Relaxed structures from a DFT study of interstitial O in a stack of amorphous Ta2O5 between TiN(001) electrodes

They can include metastable forms and reference structures, such as a clean host or a free molecule. Learned potentials proposed many of the starting structures, and made any amorphous part.

A periodic cell (N65O101Ta40Ti65), relaxed in r2SCAN:
271
Lattice="10.79 0 0 0 10.79 0 -0.1678 -0.109 26.7477" pbc="T T T"
N 8.039 0.49 0.022
Ti 10.1 0.857 0.01
N 3.066 3.805 0.002
Ti 5.12 4.247 0.012
N 7.202 4.653 0.033
N 0.585 5.472 0.018
Ti 6.695 6.64 0.03
Ti 0.154 7.547 0.022
Ti 5.968 0.052 0.058
Ti 7.632 2.558 0.056
N 4.713 6.289 0.062
Ti 4.263 8.398 0.082
Ti 1.787 10.123 0.058
N 3.871 10.465 0.104
Ti 9.697 3.009 2.013
Ti 8.881 7.084 1.961
Ti 6.345 8.813 2.012
N 8.453 9.199 1.985
N 5.963 0.083 2.13
Ti 8.042 0.512 2.111
N 10.113 0.915 2.085
Ti 1.404 1.338 2.136
N 3.468 1.747 2.094
Ti 5.548 2.134 2.086
N 7.618 2.566 2.107
N 0.987 3.405 2.064
Ti 3.049 3.815 2.133
N 5.133 4.223 2.094
Ti 7.215 4.631 2.115
N 9.288 5.054 2.078
Ti 0.568 5.471 2.084
N 2.641 5.882 2.092
Ti 4.712 6.3 2.137
N 6.787 6.721 2.053
N 0.159 7.55 2.088
Ti 2.231 7.958 2.086
N 4.294 8.383 2.142
Ti 10.533 9.635 2.065
N 1.806 10.047 2.113
Ti 3.876 10.472 2.145
Ti 8.466 9.185 4.019
N 8.876 7.11 4.119
Ti 5.979 0.066 4.233
N 8.036 0.49 4.244
Ti 10.1 0.889 4.207
N 1.384 1.325 4.227
N 5.542 2.156 4.221
Ti 7.614 2.582 4.172
N 9.695 2.982 4.179
Ti 0.974 3.39 4.205
N 3.047 3.816 4.207
Ti 5.115 4.24 4.221
N 7.204 4.652 4.19
Ti 9.29 5.058 4.237
N 0.565 5.48 4.229
Ti 2.635 5.894 4.232
N 4.711 6.316 4.217
Ti 6.797 6.745 4.181
Ti 0.135 7.567 4.166
N 2.228 7.972 4.222
Ti 4.322 8.389 4.234
N 6.389 8.797 4.235
N 10.538 9.624 4.213
Ti 1.785 10.047 4.2
Ti 3.475 1.747 4.257
N 3.878 10.457 4.266
O 8.646 9.019 5.916
N 5.868 0.135 6.305
Ti 1.35 1.314 6.315
N 3.449 1.752 6.347
N 7.627 2.586 6.333
Ti 9.682 3.023 6.332
N 0.964 3.405 6.349
Ti 3.019 3.82 6.284
N 5.11 4.246 6.297
Ti 7.202 4.675 6.262
N 9.278 5.06 6.314
N 2.633 5.901 6.342
Ti 4.709 6.358 6.31
N 6.786 6.757 6.333
Ti 8.869 7.062 6.303
N 0.143 7.548 6.329
N 1.781 10.039 6.342
Ti 8.034 0.563 6.353
N 10.074 0.901 6.4
Ti 5.565 2.152 6.373
Ti 0.553 5.504 6.377
Ti 2.196 7.972 6.35
N 4.334 8.396 6.409
Ti 6.461 8.861 6.45
Ti 3.862 10.437 6.399
Ti 10.559 9.596 6.483
N 7.624 9.952 7.577
Ti 5.09 4.313 8.314
N 7.186 4.677 8.301
N 1.384 1.349 8.425
Ti 3.362 1.856 8.399
Ti 7.7 2.709 8.439
N 9.717 3.045 8.439
N 3.019 3.835 8.366
Ti 9.221 5.095 8.371
Ti 2.646 5.859 8.397
N 4.658 6.288 8.449
N 8.804 7.125 8.433
N 2.201 7.956 8.416
Ti 1.755 10.042 8.443
Ti 6.183 0.049 8.48
N 5.565 2.196 8.468
Ti 0.979 3.348 8.451
Ti 6.699 6.642 8.521
Ti 0.165 7.557 8.476
Ti 4.321 8.266 8.539
N 10.411 9.635 8.547
N 3.901 10.477 8.514
Ti 10.027 1.039 8.573
N 0.55 5.46 8.574
N 6.239 8.609 8.785
N 8.093 0.901 8.867
Ti 8.246 8.906 8.995
O 3.609 1.731 10.44
O 4.829 4.076 10.355
O 5.801 0.297 10.492
Ta 5.693 2.271 10.526
O 9.336 5.131 10.515
O 6.664 6.149 10.47
O 1.82 10.033 10.528
Ta 3.692 10.561 10.509
O 0.258 7.513 10.605
Ta 10.703 9.502 10.593
O 10.431 0.809 10.698
O 7.347 3.275 10.689
O 0.866 3.442 10.658
Ta 0.513 5.575 10.685
O 2.522 5.661 10.73
O 4.209 8.677 10.727
O 8.669 9.262 10.842
Ta 7.715 5.176 11.573
Ta 4.077 5.088 11.749
Ta 0.455 2.05 11.931
O 5.448 2.034 12.43
O 4.521 6.739 12.41
O 8.202 6.979 12.378
O 4.279 10.569 12.537
O 6.014 4.633 12.633
O 0.163 5.303 12.602
O 10.337 9.309 12.63
O 1.474 0.669 12.694
Ta 4.267 8.584 12.777
Ta 8.305 8.779 12.782
O 6.341 9.184 12.814
O 9.739 2.522 12.948
O 2.4 8.789 13
O 3.386 4.07 13.087
O 8.005 0.154 13.176
Ta 6.05 0.464 13.261
O 8.366 4.574 13.549
O 1.229 3.161 13.608
Ta 1.068 9.913 13.891
Ta 10.392 4.253 14.08
O 7.088 2.236 14.273
Ta 6.602 4.192 14.441
O 10.364 0.267 14.591
O 4.448 8.21 14.637
O 8.681 8.532 14.624
Ta 8.792 1.234 14.713
Ta 2.715 3.83 14.923
O 6.115 6.028 14.902
O 5.506 0.084 14.98
O 0.512 8.419 15.006
O 9.975 5.932 15.065
O 4.905 3.623 15.282
O 3.348 5.627 15.338
O 2.109 10.523 15.354
O 9.497 2.941 15.505
O 0.945 4.256 15.677
Ta 9.87 7.577 15.825
O 2.886 2.198 15.857
Ta 4.69 6.848 15.919
O 7.88 0.292 16.009
O 7.167 4.158 16.433
Ta 6.071 10.602 16.843
Ta 2.166 0.781 16.942
O 8.127 7.371 16.893
O 0.51 1.608 16.953
O 5.447 8.737 16.983
O 5.785 1.71 17.231
Ta 10.371 3.358 17.319
Ta 5.518 3.518 17.331
O 3.339 7.35 17.295
O 5.662 5.86 17.443
O 9.277 4.959 17.539
O 4.091 10.704 17.477
O -0.022 7.724 17.579
Ta 7.607 5.855 17.732
O 3.681 3.855 17.763
O 1.881 9.747 17.907
Ta 3.68 8.89 18.231
O 1.004 4.058 18.288
O 10.084 10.218 18.44
O 7.228 10.438 18.372
O 9.507 2.636 18.787
O 2.331 1.571 18.86
O 6.102 3.714 19.113
Ta 0.466 8.785 19.061
Ta 2.571 3.74 19.293
O 7.786 6.381 19.543
O 2.445 8.178 19.736
O 4.98 8.913 19.65
Ta 8.605 10.332 19.665
O 2.754 5.412 19.991
O 9.42 8.555 19.999
O 0.376 7.087 20.3
O 6.025 1.061 20.358
O 1.045 10.362 20.374
O 3.846 2.819 20.501
O 9.759 4.82 20.522
Ta 2.135 0.966 20.722
O 9.249 0.961 20.715
Ta 9.299 6.623 20.705
Ta 9.43 2.906 20.768
O 1.222 2.954 20.802
Ta 5.731 2.885 20.94
O 7.379 9.601 20.956
Ta 5.545 10.087 20.994
O 3.673 0.04 21.116
O 7.687 3.153 21.121
Ta 2.19 6.845 21.239
O 5.616 4.521 22.069
O 3.836 6.507 22.12
O 1.126 5.427 22.231
O 8.868 6.814 22.472
O 1.51 1.325 22.612
O 10.002 2.992 22.628
O 5.519 1.96 22.665
O 1.87 8.075 22.666
O 5.443 9.22 22.655
O 10.352 9.805 22.73
Ta 1.362 3.649 22.786
O 3.128 3.909 23.026
Ta 4.649 5.343 23.427
Ta 0.473 0.105 23.706
O 5.871 6.675 24.204
O 7.877 8.541 24.441
Ta 5.385 1.904 24.523
Ta 9.031 6.942 24.47
Ta 5.904 8.759 24.46
Ta 9.332 3.017 24.599
O 0.683 3.413 24.597
O 9.026 4.991 24.55
O 2.837 6.03 24.639
O 0.069 7.38 24.635
Ta 2.118 7.8 24.555
O 5.854 -0.041 24.742
O 9.931 1.049 24.677
O 7.5 2.473 24.664
O 5.108 3.936 24.737
O 1.627 9.806 24.747
O 3.574 1.588 24.76
O 3.972 8.444 24.752
N 9.537 2.889 26.642
N 8.684 7.031 26.569
N 6.164 8.654 26.602
N 1.242 1.231 26.74
Ti 3.262 1.611 26.667
N 5.397 2.024 26.712
Ti 0.908 3.332 26.691
Ti 9.1 4.963 26.691
Ti 2.537 5.717 26.739
N 2.054 7.855 26.691
Ti 8.308 9.162 26.729
N 10.346 9.524 26.7

A periodic cell (N65O101Ta40Ti65), relaxed in r2SCAN:
271
Lattice="10.79 0 0 0 10.79 0 -0.1678 -0.109 26.7477" pbc="T T T"
Ti 5.954 0.062 0.039
N 8.032 0.495 0.032
Ti 10.092 0.857 0.014
N 1.403 1.345 0.004
N 3.06 3.81 0.015
Ti 5.124 4.256 0.02
N 7.197 4.657 0.043
N 0.58 5.469 0.012
Ti 6.68 6.653 0.026
Ti 0.165 7.545 0.005
Ti 7.632 2.562 0.061
N 4.707 6.294 0.056
Ti 4.236 8.406 0.056
Ti 1.772 10.127 0.064
N 3.861 10.475 0.097
Ti 8.901 7.065 1.942
Ti 9.698 3.014 2.01
Ti 6.309 8.837 1.997
N 8.446 9.212 2.017
N 5.944 0.109 2.119
Ti 8.02 0.522 2.128
N 10.105 0.916 2.096
Ti 1.4 1.335 2.145
N 3.46 1.756 2.1
Ti 5.539 2.151 2.09
N 7.612 2.577 2.126
N 0.987 3.406 2.075
Ti 3.044 3.817 2.147
N 5.129 4.234 2.106
Ti 7.221 4.638 2.123
N 9.294 5.037 2.064
Ti 0.569 5.474 2.079
N 2.638 5.888 2.095
Ti 4.705 6.303 2.136
N 6.782 6.725 2.071
N 0.166 7.551 2.073
Ti 2.214 7.969 2.071
N 4.265 8.39 2.119
Ti 10.526 9.627 2.074
N 1.795 10.052 2.123
Ti 3.863 10.488 2.145
N 9.033 7.004 3.948
N 6.171 8.918 4.027
Ti 8.483 9.235 4.025
N 1.384 1.33 4.235
N 5.541 2.165 4.239
Ti 7.626 2.565 4.212
N 9.695 2.987 4.2
Ti 0.966 3.388 4.223
N 3.048 3.824 4.222
Ti 5.13 4.251 4.244
N 7.209 4.678 4.215
N 0.573 5.473 4.244
Ti 2.634 5.887 4.241
N 4.737 6.331 4.238
Ti 6.817 6.768 4.169
Ti 0.141 7.551 4.162
N 2.212 7.973 4.225
Ti 4.281 8.388 4.228
Ti 1.759 10.048 4.223
Ti 5.964 0.089 4.255
N 8.031 0.474 4.252
Ti 10.091 0.907 4.257
Ti 3.472 1.769 4.26
Ti 9.294 5.053 4.255
N 10.485 9.612 4.263
N 3.855 10.475 4.272
O 7.703 8.057 5.288
Ti 1.393 1.325 6.325
Ti 3.018 3.819 6.301
N 5.113 4.241 6.326
Ti 7.208 4.675 6.317
N 1.808 10.048 6.349
N 5.975 0.063 6.39
Ti 8.048 0.497 6.385
N 10.116 0.924 6.404
N 3.464 1.754 6.362
Ti 5.564 2.143 6.402
N 7.629 2.581 6.364
Ti 9.685 2.999 6.37
N 0.958 3.412 6.368
N 9.268 5.097 6.358
Ti 0.541 5.508 6.414
N 2.63 5.901 6.367
Ti 4.694 6.35 6.354
N 0.125 7.565 6.368
Ti 2.195 7.973 6.362
N 4.313 8.395 6.417
Ti 6.393 8.815 6.44
Ti 3.88 10.451 6.407
Ti 8.877 7.156 6.466
Ti 10.539 9.62 6.534
N 6.674 6.603 6.582
N 8.551 9.381 6.772
Ti 5.104 4.307 8.347
N 1.403 1.352 8.434
Ti 3.364 1.866 8.416
Ti 7.696 2.644 8.448
N 3.015 3.831 8.383
N 7.196 4.629 8.36
Ti 9.213 5.038 8.43
Ti 2.663 5.875 8.429
N 2.235 7.959 8.447
Ti 1.813 10.045 8.448
Ti 6.108 0.097 8.485
Ti 10.092 0.999 8.513
N 5.556 2.197 8.49
N 9.703 3.009 8.489
Ti 0.955 3.349 8.47
N 4.667 6.299 8.502
N 8.849 7.123 8.482
Ti 0.189 7.54 8.524
N 6.362 8.797 8.522
N 3.905 10.493 8.523
N 8.05 0.573 8.552
N 0.559 5.452 8.592
Ti 6.737 6.695 8.581
Ti 4.292 8.288 8.553
N 10.526 9.643 8.588
Ti 8.379 9.181 8.676
O 4.834 4.08 10.374
O 5.83 0.307 10.525
O 3.607 1.724 10.451
O 9.341 5.096 10.544
O 6.656 6.16 10.506
O 1.835 10.026 10.541
Ta 3.707 10.562 10.53
Ta 5.693 2.279 10.557
O 0.27 7.508 10.637
Ta 10.716 9.49 10.623
O 10.418 0.804 10.694
O 7.371 3.201 10.701
O 0.873 3.434 10.676
Ta 0.519 5.562 10.697
O 2.525 5.662 10.74
O 4.279 8.685 10.698
O 8.701 9.246 10.753
Ta 7.728 5.192 11.606
Ta 4.077 5.092 11.759
Ta 0.446 2.033 11.929
O 4.534 6.744 12.406
O 8.229 6.976 12.354
O 5.42 2.04 12.457
O 4.281 10.565 12.544
O 6.022 4.624 12.631
O 0.172 5.298 12.619
O 10.337 9.327 12.621
O 1.478 0.665 12.691
Ta 8.316 8.8 12.697
Ta 4.285 8.581 12.783
O 6.353 9.187 12.784
O 9.741 2.514 12.959
O 2.415 8.786 12.988
O 3.381 4.076 13.094
O 8.018 0.156 13.155
Ta 6.062 0.467 13.255
O 8.364 4.57 13.55
O 1.229 3.15 13.621
Ta 1.093 9.912 13.906
Ta 10.393 4.246 14.085
O 7.095 2.222 14.268
Ta 6.592 4.175 14.447
O 10.377 0.256 14.595
O 4.466 8.21 14.632
O 8.682 8.529 14.557
Ta 8.803 1.222 14.709
Ta 2.708 3.827 14.928
O 6.109 6.015 14.898
O 5.517 0.069 14.97
O 0.523 8.406 14.979
O 9.963 5.931 15.063
O 4.903 3.614 15.278
O 3.351 5.623 15.342
O 2.13 10.521 15.354
O 9.495 2.929 15.511
O 0.94 4.26 15.683
Ta 9.847 7.592 15.78
O 2.884 2.196 15.861
Ta 4.693 6.843 15.922
O 7.886 0.276 16
O 7.165 4.153 16.431
Ta 6.072 10.595 16.838
O 8.117 7.37 16.863
Ta 2.167 0.784 16.955
O 0.509 1.604 16.954
O 5.449 8.731 16.981
O 5.786 1.706 17.22
Ta 10.367 3.355 17.325
Ta 5.518 3.513 17.34
O 3.335 7.353 17.287
O 5.66 5.855 17.439
O 9.275 4.957 17.538
O -0.047 7.752 17.549
O 4.095 10.7 17.48
Ta 7.609 5.858 17.717
O 3.681 3.851 17.764
O 1.878 9.751 17.899
Ta 3.677 8.888 18.232
O 1.003 4.054 18.29
O 10.079 10.232 18.441
O 7.223 10.444 18.369
O 9.505 2.635 18.792
O 2.335 1.571 18.858
Ta 0.455 8.784 19.042
O 6.105 3.706 19.114
Ta 2.571 3.746 19.298
O 7.783 6.39 19.525
O 4.975 8.899 19.649
O 2.433 8.179 19.727
Ta 8.602 10.34 19.665
O 2.755 5.42 19.987
O 9.419 8.561 19.992
O 0.367 7.083 20.282
O 6.031 1.06 20.376
O 1.041 10.366 20.366
O 3.848 2.824 20.499
O 9.746 4.824 20.523
Ta 2.131 0.964 20.722
O 9.24 0.966 20.721
Ta 9.289 6.63 20.697
Ta 9.424 2.91 20.776
O 1.225 2.957 20.802
O 7.378 9.591 20.945
Ta 5.729 2.882 20.953
Ta 5.544 10.076 20.992
O 3.672 0.037 21.105
O 7.682 3.158 21.132
Ta 2.177 6.851 21.237
O 5.616 4.533 22.07
O 3.823 6.511 22.122
O 1.12 5.43 22.226
O 8.851 6.83 22.46
O 1.511 1.327 22.613
O 10.002 2.993 22.63
O 5.445 9.222 22.649
O 5.505 1.98 22.675
O 1.859 8.081 22.657
O 10.348 9.816 22.728
Ta 1.361 3.652 22.788
O 3.126 3.917 23.026
Ta 4.651 5.356 23.425
Ta 0.467 0.113 23.707
O 5.876 6.679 24.207
Ta 5.376 1.921 24.536
O 9.019 4.997 24.537
Ta 9.018 6.948 24.464
O 7.877 8.559 24.453
Ta 5.899 8.774 24.471
Ta 9.33 3.022 24.606
O 0.681 3.413 24.598
O 2.825 6.036 24.643
O 0.056 7.384 24.619
Ta 2.104 7.804 24.551
O 5.844 -0.026 24.73
O 9.924 1.05 24.686
O 7.494 2.479 24.672
O 5.099 3.952 24.744
O 3.964 8.45 24.731
O 3.565 1.603 24.769
O 1.615 9.81 24.75
N 8.683 7.035 26.556
N 6.153 8.661 26.601
Ti 3.254 1.617 26.677
N 5.392 2.035 26.719
N 9.535 2.886 26.652
Ti 0.896 3.336 26.698
Ti 9.088 4.955 26.673
Ti 2.544 5.717 26.742
N 2.046 7.856 26.692
Ti 8.299 9.176 26.735
N 10.334 9.529 26.707

A periodic cell (N65O101Ta40Ti65), relaxed in r2SCAN:
271
Lattice="10.79 0 0 0 10.79 0 -0.1678 -0.109 26.7477" pbc="T T T"
N 8.035 0.49 0.02
Ti 7.635 2.556 0.05
N 3.061 3.81 0.01
Ti 5.111 4.246 0.021
N 7.191 4.65 0.031
N 0.577 5.478 0.016
Ti 6.676 6.637 0.005
Ti 1.805 10.131 0.031
Ti 5.966 0.054 0.056
N 4.7 6.287 0.061
Ti 4.26 8.401 0.078
N 3.871 10.469 0.103
Ti 8.864 7.061 1.928
Ti 9.688 3.022 1.995
N 6.76 6.71 2.032
Ti 6.335 8.803 2.004
N 8.442 9.205 2
Ti 10.543 9.63 2.039
N 5.965 0.083 2.137
Ti 8.047 0.519 2.116
N 10.112 0.934 2.06
Ti 1.403 1.343 2.118
N 3.471 1.752 2.096
Ti 5.55 2.138 2.089
N 7.614 2.567 2.118
N 0.981 3.414 2.071
Ti 3.044 3.815 2.142
N 5.122 4.22 2.103
Ti 7.199 4.626 2.113
N 9.279 5.041 2.06
Ti 0.561 5.48 2.092
N 2.628 5.887 2.098
Ti 4.689 6.287 2.136
N 0.147 7.549 2.097
Ti 2.21 7.975 2.069
N 4.281 8.383 2.143
N 1.823 10.061 2.085
Ti 3.89 10.481 2.147
N 8.757 6.976 3.948
Ti 8.405 9.197 4.006
N 10.659 9.81 3.994
N 8.05 0.459 4.249
Ti 10.109 0.923 4.234
N 1.401 1.347 4.221
N 5.549 2.153 4.236
Ti 7.62 2.555 4.211
N 9.692 2.994 4.19
Ti 0.968 3.406 4.217
N 3.042 3.822 4.221
Ti 5.111 4.234 4.228
N 7.195 4.636 4.2
N 0.547 5.516 4.247
N 4.703 6.314 4.228
Ti 6.782 6.73 4.179
Ti 0.082 7.583 4.186
N 2.196 7.976 4.229
Ti 4.333 8.386 4.233
N 6.396 8.795 4.225
Ti 1.808 10.049 4.197
Ti 5.978 0.072 4.269
Ti 3.487 1.754 4.255
Ti 9.28 5.057 4.251
Ti 2.623 5.904 4.257
N 3.888 10.461 4.274
O 9.59 8.482 5.303
Ti 1.375 1.308 6.32
Ti 3.029 3.807 6.301
N 5.121 4.248 6.312
Ti 7.218 4.677 6.283
Ti 4.722 6.349 6.335
N 1.779 10.033 6.348
N 5.959 0.085 6.397
Ti 8.036 0.494 6.387
N 10.102 0.886 6.391
N 3.46 1.75 6.357
Ti 5.569 2.151 6.394
N 7.63 2.58 6.355
Ti 9.68 2.98 6.367
N 0.961 3.4 6.364
N 9.267 5.1 6.35
Ti 0.549 5.489 6.417
N 2.646 5.894 6.369
N 6.804 6.751 6.364
Ti 8.826 7.171 6.449
Ti 2.232 7.976 6.385
N 4.304 8.391 6.421
Ti 6.376 8.826 6.438
Ti 3.876 10.457 6.416
N 0.303 7.471 6.548
Ti 10.519 9.597 6.577
N 8.283 9.325 6.791
Ti 5.126 4.318 8.332
N 7.195 4.655 8.326
N 1.392 1.345 8.435
Ti 3.351 1.861 8.411
Ti 7.695 2.653 8.437
N 3.026 3.827 8.377
Ti 9.226 5.045 8.419
Ti 2.687 5.868 8.423
Ti 6.07 0.11 8.49
N 8.029 0.571 8.548
Ti 10.077 0.988 8.521
N 5.554 2.21 8.487
N 9.699 3.003 8.488
Ti 0.947 3.344 8.469
N 4.696 6.303 8.479
Ti 6.741 6.693 8.54
N 8.832 7.118 8.475
N 2.258 7.954 8.474
Ti 1.814 10.038 8.472
N 3.899 10.497 8.527
N 0.571 5.44 8.61
Ti 0.213 7.521 8.567
Ti 4.314 8.293 8.568
N 6.335 8.784 8.57
N 10.501 9.627 8.578
Ti 8.31 9.15 8.707
O 3.602 1.734 10.447
O 4.841 4.1 10.366
O 5.826 0.32 10.538
O 9.345 5.102 10.546
O 6.689 6.184 10.469
Ta 3.692 10.573 10.54
Ta 5.691 2.289 10.556
Ta 10.699 9.487 10.625
O 1.82 10.037 10.556
O 10.402 0.807 10.697
O 7.37 3.203 10.674
O 0.87 3.431 10.682
Ta 0.526 5.553 10.716
O 0.272 7.505 10.667
O 4.274 8.697 10.708
O 2.529 5.658 10.752
O 8.686 9.242 10.768
Ta 7.729 5.223 11.598
Ta 4.082 5.092 11.764
Ta 0.437 2.03 11.932
O 4.539 6.749 12.399
O 8.218 6.981 12.37
O 5.414 2.056 12.456
O 6.035 4.636 12.62
O 0.169 5.297 12.631
O 10.329 9.33 12.631
O 4.273 10.574 12.552
O 1.471 0.668 12.698
Ta 8.31 8.812 12.715
Ta 4.286 8.587 12.784
O 6.346 9.195 12.793
O 9.737 2.509 12.969
O 2.414 8.788 12.993
O 3.389 4.072 13.099
O 8.014 0.157 13.158
Ta 6.056 0.479 13.254
O 1.229 3.153 13.625
O 8.369 4.569 13.558
Ta 1.089 9.909 13.905
Ta 10.391 4.244 14.096
O 7.091 2.222 14.266
Ta 6.6 4.18 14.443
O 10.373 0.255 14.604
O 4.463 8.207 14.634
O 8.68 8.532 14.571
Ta 8.803 1.224 14.712
Ta 2.709 3.824 14.929
O 6.107 6.015 14.894
O 5.516 0.074 14.97
O 0.521 8.405 14.983
O 9.965 5.93 15.074
O 4.906 3.615 15.279
O 3.347 5.624 15.342
O 2.125 10.518 15.355
O 9.492 2.927 15.519
O 0.94 4.255 15.692
Ta 9.849 7.592 15.79
O 2.889 2.192 15.858
Ta 4.691 6.841 15.922
O 7.884 0.277 16.001
O 7.166 4.155 16.427
Ta 6.075 10.596 16.838
O 8.117 7.369 16.87
Ta 2.169 0.783 16.953
O 0.514 1.606 16.957
O 5.45 8.733 16.983
O 5.789 1.706 17.222
Ta 10.371 3.355 17.327
Ta 5.518 3.513 17.333
O 3.337 7.352 17.29
O 5.661 5.854 17.438
O 9.273 4.954 17.544
O 4.096 10.702 17.477
O -0.043 7.753 17.556
Ta 7.609 5.857 17.721
O 3.68 3.85 17.76
O 1.881 9.749 17.9
Ta 3.68 8.89 18.23
O 1.002 4.058 18.298
O 10.084 10.235 18.446
O 7.227 10.441 18.37
O 9.506 2.63 18.792
O 2.339 1.57 18.858
Ta 0.46 8.788 19.047
O 6.098 3.707 19.113
Ta 2.574 3.747 19.297
O 7.785 6.39 19.529
O 4.979 8.911 19.65
O 2.441 8.181 19.73
Ta 8.604 10.34 19.667
O 2.765 5.419 19.989
O 9.42 8.561 19.992
O 0.373 7.087 20.286
O 6.029 1.061 20.365
O 1.049 10.368 20.368
O 3.845 2.817 20.502
O 9.75 4.823 20.518
Ta 2.139 0.968 20.722
O 9.24 0.966 20.725
Ta 9.296 6.629 20.696
Ta 9.423 2.91 20.771
O 1.227 2.958 20.801
Ta 5.728 2.884 20.949
O 7.379 9.597 20.954
Ta 5.546 10.084 20.994
O 3.675 0.039 21.118
O 7.681 3.159 21.127
Ta 2.187 6.853 21.238
O 5.613 4.524 22.073
O 3.834 6.51 22.123
O 1.124 5.432 22.224
O 8.858 6.83 22.459
O 1.509 1.329 22.61
O 10.002 3.002 22.625
O 5.51 1.964 22.67
O 1.869 8.076 22.661
O 5.443 9.216 22.654
O 10.353 9.806 22.723
Ta 1.361 3.655 22.785
O 3.127 3.916 23.025
Ta 4.648 5.351 23.43
Ta 0.471 0.107 23.699
O 5.883 6.673 24.221
O 7.877 8.565 24.448
Ta 5.378 1.914 24.53
O 9.016 5 24.537
Ta 9.017 6.952 24.462
Ta 5.895 8.769 24.464
Ta 9.329 3.025 24.597
O 0.679 3.422 24.594
O 2.834 6.03 24.639
O 0.063 7.381 24.619
Ta 2.104 7.795 24.559
O 5.844 -0.035 24.741
O 9.925 1.055 24.663
O 7.494 2.477 24.663
O 5.099 3.942 24.741
O 1.634 9.809 24.731
O 3.569 1.598 24.765
O 3.969 8.441 24.751
N 9.536 2.886 26.644
N 8.671 7.029 26.554
N 6.157 8.653 26.604
Ti 9.929 0.757 26.73
N 1.242 1.237 26.726
Ti 3.258 1.619 26.675
N 5.396 2.026 26.717
Ti 0.896 3.339 26.695
Ti 9.087 4.952 26.671
Ti 2.527 5.722 26.743
Ti -0.017 7.418 26.74
N 2.052 7.856 26.69
Ti 8.284 9.168 26.711
N 10.342 9.54 26.69
